Relaxed point defects in HgCd3Ta4O14 (Pmna)

Each is one defect in a periodic cell, named by the atoms that it adds and removes. Nearby atoms may have rearranged, and its site needn't be the most stable one. Unless it was free, the lattice is the bulk crystal's, which may come from another functional.

One O vacancy (Cd12Hg4O55Ta16), relaxed in HSE06:
87
Lattice="-7.4036 -7.327 0 0 -14.654 0 0 7.327 10.4118" pbc="T T T"
Hg -3.635 -14.727 0.069
Cd -3.617 -11.048 0.072
Hg -3.769 -7.4 0.069
Ta 0 -7.428 0.07
Cd -3.786 -3.721 0.072
Ta 0 -0.06 0.054
O 0 -9.266 0.642
O 0 -1.943 0.566
O -5.959 -11.531 1.145
O -1.445 -4.204 1.145
O -5.949 -18.823 1.154
O -1.454 -11.496 1.154
O -3.666 -16.473 1.31
O -3.737 -9.146 1.31
O -6.024 -14.313 1.37
O -1.353 -14.28 1.39
O -6.05 -6.953 1.39
O -1.379 -6.986 1.37
O -3.687 -12.788 1.907
O -3.717 -5.461 1.907
Ta -5.539 -12.81 2.597
Ta -1.846 -12.791 2.626
Cd -5.581 -9.156 2.637
Ta -5.557 -5.464 2.626
Ta -1.864 -5.483 2.597
Cd -1.822 -1.829 2.637
Cd -5.466 -16.35 2.684
Cd -1.937 -9.023 2.684
O 0 -5.39 3.221
O 0 2.048 3.246
O 0 -2.088 3.674
O -5.059 -11.381 3.809
O -2.297 -11.249 3.766
O -2.344 -4.054 3.809
O -5.107 -3.922 3.766
O -5.058 -14.177 3.904
O 0 -8.92 3.881
O -2.345 -6.85 3.904
O -2.276 -14.071 3.988
O -5.127 -6.744 3.988
O -3.757 -9.063 4.484
O -3.647 -1.736 4.484
Ta -3.691 -10.954 5.163
Cd 0 -10.646 5.207
Hg 0 -7.215 5.196
Ta -3.712 -3.627 5.163
Cd 0 -3.602 5.166
Ta -3.737 -7.284 5.266
Ta -3.667 0.043 5.266
O -3.736 -12.734 5.928
O -3.668 -5.407 5.928
Hg 0 1.16 5.914
O -2.194 -10.498 6.327
O -5.209 -3.171 6.327
O -5.139 -10.467 6.365
O -2.265 -3.14 6.365
O 0 -5.497 6.467
O -5.073 -7.651 6.643
O -2.341 -7.723 6.585
O -5.062 -0.396 6.585
O -2.331 -0.324 6.643
O 0 -9.219 7.117
O 0 -1.866 7.126
Cd -5.607 -12.943 7.843
Ta -5.574 -9.204 7.792
Ta -1.864 -9.211 7.811
Cd -1.796 -5.616 7.843
Ta -5.54 -1.884 7.811
Ta -1.83 -1.877 7.792
Cd -5.443 -5.669 8.125
Cd -1.96 1.658 8.125
O -3.699 -9.364 8.453
O -3.704 -2.037 8.453
O -6.004 -10.682 8.996
O -5.988 -3.431 8.96
O -1.4 -3.355 8.996
O -1.416 3.896 8.96
O -1.39 -7.864 9.118
O -5.987 -7.837 9.138
O -6.013 -0.537 9.118
O -1.417 -0.51 9.138
O -3.575 -5.627 9.244
O -3.828 1.7 9.244
O 0 -5.612 9.628
O 0 1.696 9.603
Ta 0 3.572 10.341
Ta 0 -3.756 10.358
